Relaxed structures from a DFT study of the gas-phase reaction SiCl3(CH2CH2CH3) + Si(OH)2(OSiH3)2 → Si(OH)(OSiH3)2(OSiCl2(CH2CH2CH3)) + HCl; second reactant: a molecular model of a geminal silanol, surface modeled: silica

They can include metastable forms and fragments. Learned potentials proposed many of the starting structures.

A free molecule (3 C, 2 Cl, 14 H, 4 O and 4 Si atoms, singlet), relaxed in ωB97X-D3(BJ):
27
pbc="F F F"
C -1.4 3.392 -2.061
H -0.587 3.732 -2.723
H -2.277 3.172 -2.691
H -1.663 4.233 -1.399
C -0.976 2.168 -1.252
H -1.817 1.827 -0.625
H -0.749 1.331 -1.934
C 0.245 2.439 -0.36
H 0.04 3.259 0.349
H 1.108 2.764 -0.969
Si 0.789 0.972 0.608
Cl 2.418 1.429 1.75
Cl -0.695 0.365 1.897
O 1.137 -0.28 -0.358
Si 1.246 -1.897 -0.103
O 2.233 -2.555 -1.213
H 3.171 -2.355 -1.15
O 1.814 -2.128 1.394
Si 1.313 -2.519 2.911
H -0.131 -2.859 2.901
H 2.097 -3.692 3.372
H 1.558 -1.371 3.816
O -0.202 -2.577 -0.286
Si -1.807 -2.274 -0.432
H -2.382 -3.274 -1.363
H -2.021 -0.909 -0.975
H -2.462 -2.392 0.893

The reactants' complex (3 C, 3 Cl, 15 H, 4 O and 4 Si atoms, singlet), relaxed in ωB97X-D3(BJ):
29
pbc="F F F"
C -1.694 3.079 -1.601
H -0.971 3.762 -2.077
H -1.741 2.164 -2.213
H -2.684 3.559 -1.635
C -1.282 2.755 -0.166
H -2.032 2.088 0.29
H -1.284 3.676 0.441
C 0.102 2.095 -0.088
H 0.143 1.186 -0.711
H 0.884 2.776 -0.466
Si 0.588 1.599 1.614
Cl 0.659 3.21 2.857
Cl -0.708 0.255 2.426
Cl 2.452 0.75 1.621
O 1.048 -3.155 -1.904
H 1.815 -3.572 -2.307
Si 1.311 -1.992 -0.792
O 2.391 -0.928 -1.391
H 2.827 -0.361 -0.746
O -0.125 -1.287 -0.526
Si -1.741 -1.522 -0.678
H -2.258 -2.302 0.473
H -2.042 -2.239 -1.942
H -2.388 -0.187 -0.7
O 1.877 -2.586 0.608
Si 1.331 -3.087 2.073
H 1.889 -4.435 2.346
H 1.787 -2.144 3.122
H -0.152 -3.157 2.073
